Relaxed structures: R-3m RbErS2(10-11) on Fd-3m Si(100)

4 cells of RbErS2(10-11) on 8 of Si(100), with [1-210] along [011]; the film is strained by −0.2% and −4.0% in the plane and +0.4% along its normal. The learned potential PET-MAD placed the film on the substrate, for up to three pairs of terminations. DFT then relaxed up to 6 Å on each side of the interface, with the rest of the substrate held and the rest of the film rigid, and the same atoms of each slab alone.

The interface (24 Er, 16 H, 24 Rb, 48 S and 136 Si atoms), relaxed in r2SCAN+rVV10:
248
Lattice="-7.6806 0 0 -3.8403 -15.3612 0 0 0 60.48" pbc="T T F"
H -9.598 -13.702 7.649
H -5.758 -13.702 7.649
H -9.598 -9.861 7.649
H -5.758 -9.861 7.649
H -5.758 -6.021 7.649
H -1.918 -6.021 7.649
H -5.758 -2.181 7.649
H -1.918 -2.181 7.649
H -9.606 -11.671 8.798
H -5.766 -11.671 8.798
H -9.606 -7.83 8.798
H -5.766 -7.83 8.798
H -5.766 -3.99 8.798
H -1.926 -3.99 8.798
H -5.766 -0.15 8.798
H -1.926 -0.15 8.798
Si -9.601 -13.138 9.022
Si -5.761 -13.138 9.022
Si -9.601 -9.298 9.022
Si -5.761 -9.298 9.022
Si -5.761 -5.457 9.022
Si -1.921 -5.457 9.022
Si -5.761 -1.617 9.022
Si -1.921 -1.617 9.022
Si -7.682 -13.466 10.313
Si -3.842 -13.466 10.313
Si -7.682 -9.625 10.313
Si -3.842 -9.625 10.313
Si -7.682 -5.785 10.313
Si -3.842 -5.785 10.313
Si -7.682 -1.945 10.313
Si -3.842 -1.945 10.313
Si -7.68 -11.543 11.67
Si -3.84 -11.543 11.67
Si -7.68 -7.703 11.67
Si -3.84 -7.703 11.67
Si -7.68 -3.863 11.67
Si -3.84 -3.863 11.67
Si -7.68 -0.022 11.67
Si -3.84 -0.022 11.67
Si -9.601 -15.359 13.026
Si -5.761 -15.359 13.026
Si -9.601 -11.519 13.026
Si -5.761 -11.519 13.026
Si -5.761 -7.679 13.026
Si -1.921 -7.679 13.026
Si -5.761 -3.838 13.026
Si -1.921 -3.838 13.026
Si -9.601 -13.441 14.38
Si -5.76 -13.441 14.38
Si -9.601 -9.601 14.38
Si -5.76 -9.601 14.38
Si -5.76 -5.76 14.38
Si -1.92 -5.76 14.38
Si -5.76 -1.92 14.38
Si -1.92 -1.92 14.38
Si -7.681 -13.441 15.738
Si -3.84 -13.441 15.738
Si -7.681 -9.601 15.738
Si -3.84 -9.601 15.738
Si -7.681 -5.76 15.738
Si -3.84 -5.76 15.738
Si -7.681 -1.92 15.738
Si -3.84 -1.92 15.738
Si -7.681 -11.521 17.096
Si -3.84 -11.521 17.096
Si -7.681 -7.681 17.096
Si -3.84 -7.681 17.096
Si -7.681 -3.84 17.096
Si -3.84 -3.84 17.096
Si -3.84 0 17.096
Si 0 0 17.096
Si -9.601 -11.521 18.454
Si -5.76 -11.521 18.454
Si -5.76 -7.681 18.454
Si -1.92 -7.681 18.454
Si -5.76 -3.84 18.454
Si -1.92 -3.84 18.454
Si -5.76 0 18.454
Si -1.92 0 18.454
Si -9.601 -13.441 19.811
Si -5.76 -13.441 19.811
Si -9.601 -9.601 19.811
Si -5.76 -9.601 19.811
Si -5.76 -5.76 19.811
Si -1.92 -5.76 19.811
Si -5.76 -1.92 19.811
Si -1.92 -1.92 19.811
Si -7.681 -13.441 21.169
Si -3.84 -13.441 21.169
Si -7.681 -9.601 21.169
Si -3.84 -9.601 21.169
Si -7.681 -5.76 21.169
Si -3.84 -5.76 21.169
Si -7.681 -1.92 21.169
Si -3.84 -1.92 21.169
Si -7.681 -11.521 22.527
Si -3.84 -11.521 22.527
Si -7.681 -7.681 22.527
Si -3.84 -7.681 22.527
Si -7.681 -3.84 22.527
Si -3.84 -3.84 22.527
Si -3.84 0 22.527
Si 0 0 22.527
Si -9.601 -11.521 23.885
Si -5.76 -11.521 23.885
Si -5.76 -7.681 23.885
Si -1.92 -7.681 23.885
Si -5.76 -3.84 23.885
Si -1.92 -3.84 23.885
Si -5.76 0 23.885
Si -1.92 0 23.885
Si -9.601 -13.441 25.242
Si -5.76 -13.441 25.242
Si -9.601 -9.601 25.242
Si -5.76 -9.601 25.242
Si -5.76 -5.76 25.242
Si -1.92 -5.76 25.242
Si -5.76 -1.92 25.242
Si -1.92 -1.92 25.242
Si -7.672 -13.404 26.545
Si -3.85 -1.937 26.541
Si -3.824 -9.709 26.617
Si -7.678 -9.523 26.603
Si -3.839 -5.823 26.599
Si -7.7 -5.663 26.604
Si -3.835 -13.441 26.67
Si -7.688 -1.926 26.688
Si -7.683 -15.352 27.803
Si -7.555 -11.48 27.892
Si -3.8 -7.795 27.915
Si -7.705 -7.552 27.931
Si -3.972 -3.856 27.884
Si -3.856 -15.354 28.056
Si -3.716 -11.563 28.142
Si -7.812 -3.839 28.134
Si -5.732 -7.606 29.198
Si -5.891 -15.342 29.29
Si -9.491 -15.228 29.258
Si -1.936 -7.617 29.345
Si -9.29 -11.579 29.435
Si -5.755 -11.639 29.41
Si -5.777 -3.953 29.397
Si -2.233 -3.921 29.424
Si -6.233 -9.522 30.44
Si -5.314 -1.841 30.443
Si -8.681 -9.482 30.518
Si -2.883 -1.852 30.503
Si -2.806 -5.857 30.741
Si -6.226 -13.579 30.796
Si -8.721 -13.52 30.767
Si -5.318 -5.904 30.771
Rb -3.543 -11.626 31.951
Rb -7.979 -3.954 31.955
S -5.276 -9.146 32.436
S -6.309 -1.4 32.407
S -8.988 -9.124 32.659
S -2.611 -1.531 32.66
Er -3.12 -7.224 33.321
Er -4.745 -15.008 33.416
Er -8.49 -14.923 33.396
Er -6.888 -7.354 33.513
S -10.516 -13.482 34.41
S -8.798 -5.781 34.414
S -6.597 -13.445 34.466
S -4.99 -5.779 34.471
Rb -8.593 -11.034 35.111
Rb -3.037 -3.346 35.145
Rb -4.826 -10.952 35.176
Rb -6.748 -3.264 35.157
S -6.801 -8.501 35.938
S -2.954 -8.475 35.867
S -4.812 -0.782 35.909
S -0.973 -0.824 35.878
Er -10.579 -14.569 36.907
Er -6.737 -14.57 36.911
Er -8.726 -6.885 36.911
Er -4.86 -6.892 36.913
S -8.685 -12.889 37.838
S -4.845 -12.889 37.838
S -6.765 -5.208 37.838
S -2.925 -5.208 37.838
Rb -6.765 -10.476 38.617
Rb -2.925 -10.476 38.617
Rb -4.845 -2.795 38.617
Rb -1.005 -2.795 38.617
S -8.684 -8.063 39.396
S -4.844 -8.063 39.396
S -6.764 -0.383 39.396
S -2.924 -0.383 39.396
Er -8.686 -14.057 40.335
Er -4.846 -14.057 40.335
Er -6.766 -6.377 40.335
Er -2.925 -6.377 40.335
S -10.606 -12.37 41.275
S -6.765 -12.37 41.275
S -8.686 -4.69 41.275
S -4.845 -4.69 41.275
Rb -8.685 -9.957 42.054
Rb -4.845 -9.957 42.054
Rb -6.765 -2.277 42.054
Rb -2.925 -2.277 42.054
S -8.684 -15.225 42.833
S -4.844 -15.225 42.833
S -6.764 -7.545 42.833
S -2.924 -7.545 42.833
Er -10.606 -13.539 43.772
Er -6.766 -13.539 43.772
Er -8.686 -5.858 43.772
Er -4.846 -5.858 43.772
S -8.686 -11.852 44.713
S -4.845 -11.852 44.713
S -6.765 -4.171 44.713
S -2.925 -4.171 44.713
Rb -6.765 -9.439 45.492
Rb -2.925 -9.439 45.492
Rb -4.845 -1.758 45.492
Rb -1.005 -1.758 45.492
S -10.604 -14.707 46.271
S -6.764 -14.707 46.271
S -8.684 -7.026 46.271
S -4.844 -7.026 46.271
Er -8.683 -13.021 47.233
Er -4.846 -13.04 47.24
Er -2.925 -5.359 47.24
Er -6.763 -5.34 47.233
S -6.753 -11.291 48.097
S -2.935 -11.286 48.093
S -4.833 -3.611 48.097
S -1.015 -3.606 48.093
Rb -8.644 -8.795 49.118
Rb -6.724 -1.114 49.118
Rb -4.882 -8.816 49.157
Rb -2.961 -1.135 49.157
S -8.669 -13.99 49.822
S -6.749 -6.309 49.822
S -4.852 -14.046 49.891
S -2.932 -6.366 49.891
Er -10.595 -12.222 50.571
Er -6.772 -12.186 50.597
Er -8.674 -4.541 50.571
Er -4.852 -4.505 50.597
S -8.698 -10.787 51.699
S -6.778 -3.107 51.699
S -4.826 -10.857 51.761
S -2.906 -3.176 51.761
Rb -2.941 -8.526 52.754
Rb -1.021 -0.845 52.754

The strained slab of R-3m RbErS2(10-11) alone (24 Er, 24 Rb and 48 S atoms), relaxed in r2SCAN+rVV10:
96
Lattice="-7.6806 0 0 -3.8403 -15.3612 0 0 0 34.56" pbc="T T F"
Rb -2.921 -11.261 6.64
Rb -1.002 -3.583 6.643
S -4.839 -8.981 7.712
S -8.707 -8.934 7.672
S -6.787 -1.255 7.673
S -2.919 -1.301 7.712
Er -8.685 -15.313 8.838
Er -6.765 -7.632 8.838
Er -4.86 -15.286 8.859
Er -2.94 -7.604 8.859
S -10.604 -13.488 9.525
S -8.684 -5.807 9.525
S -6.782 -13.544 9.592
S -4.862 -5.863 9.592
Rb -8.648 -11.032 10.221
Rb -6.729 -3.351 10.223
Rb -4.893 -11.044 10.254
Rb -2.973 -3.363 10.255
S -6.784 -8.539 11.286
S -2.92 -8.546 11.29
S -4.863 -0.859 11.286
S -1 -0.866 11.29
Er -10.612 -14.501 12.146
Er -6.773 -14.516 12.147
Er -8.692 -6.821 12.146
Er -4.853 -6.835 12.147
S -8.693 -12.848 13.073
S -4.852 -12.848 13.073
S -6.772 -5.167 13.073
S -2.932 -5.167 13.073
Rb -6.772 -10.435 13.852
Rb -2.932 -10.435 13.852
Rb -4.852 -2.755 13.852
Rb -1.012 -2.755 13.852
S -8.691 -8.022 14.631
S -4.851 -8.022 14.631
S -6.771 -0.342 14.631
S -2.931 -0.342 14.631
Er -8.693 -14.016 15.57
Er -4.853 -14.016 15.57
Er -6.773 -6.336 15.57
Er -2.932 -6.336 15.57
S -10.613 -12.329 16.51
S -6.772 -12.329 16.51
S -8.693 -4.649 16.51
S -4.852 -4.649 16.51
Rb -8.693 -9.916 17.289
Rb -4.852 -9.916 17.289
Rb -6.772 -2.236 17.289
Rb -2.932 -2.236 17.289
S -8.691 -15.184 18.068
S -4.851 -15.184 18.068
S -6.771 -7.504 18.068
S -2.931 -7.504 18.068
Er -10.613 -13.498 19.007
Er -6.773 -13.498 19.007
Er -8.693 -5.817 19.007
Er -4.853 -5.817 19.007
S -8.693 -11.811 19.947
S -4.852 -11.811 19.947
S -6.772 -4.13 19.947
S -2.932 -4.13 19.947
Rb -6.772 -9.398 20.726
Rb -2.932 -9.398 20.726
Rb -4.852 -1.717 20.726
Rb -1.012 -1.717 20.726
S -10.611 -14.666 21.505
S -6.771 -14.666 21.505
S -8.691 -6.985 21.505
S -4.851 -6.985 21.505
Er -8.69 -12.98 22.467
Er -4.853 -12.999 22.475
Er -6.77 -5.3 22.467
Er -2.933 -5.318 22.475
S -6.76 -11.25 23.332
S -2.942 -11.245 23.327
S -4.84 -3.57 23.332
S -1.022 -3.565 23.327
Rb -8.651 -8.754 24.353
Rb -4.889 -8.775 24.391
Rb -6.731 -1.073 24.353
Rb -2.969 -1.095 24.391
S -4.859 -14.005 25.126
S -8.677 -13.949 25.057
S -6.756 -6.269 25.057
S -2.939 -6.325 25.126
Er -10.602 -12.181 25.805
Er -6.78 -12.145 25.832
Er -8.682 -4.5 25.805
Er -4.859 -4.464 25.832
S -8.706 -10.746 26.934
S -6.785 -3.066 26.934
S -4.833 -10.816 26.996
S -2.913 -3.135 26.996
Rb -2.948 -8.485 27.988
Rb -1.028 -0.805 27.988
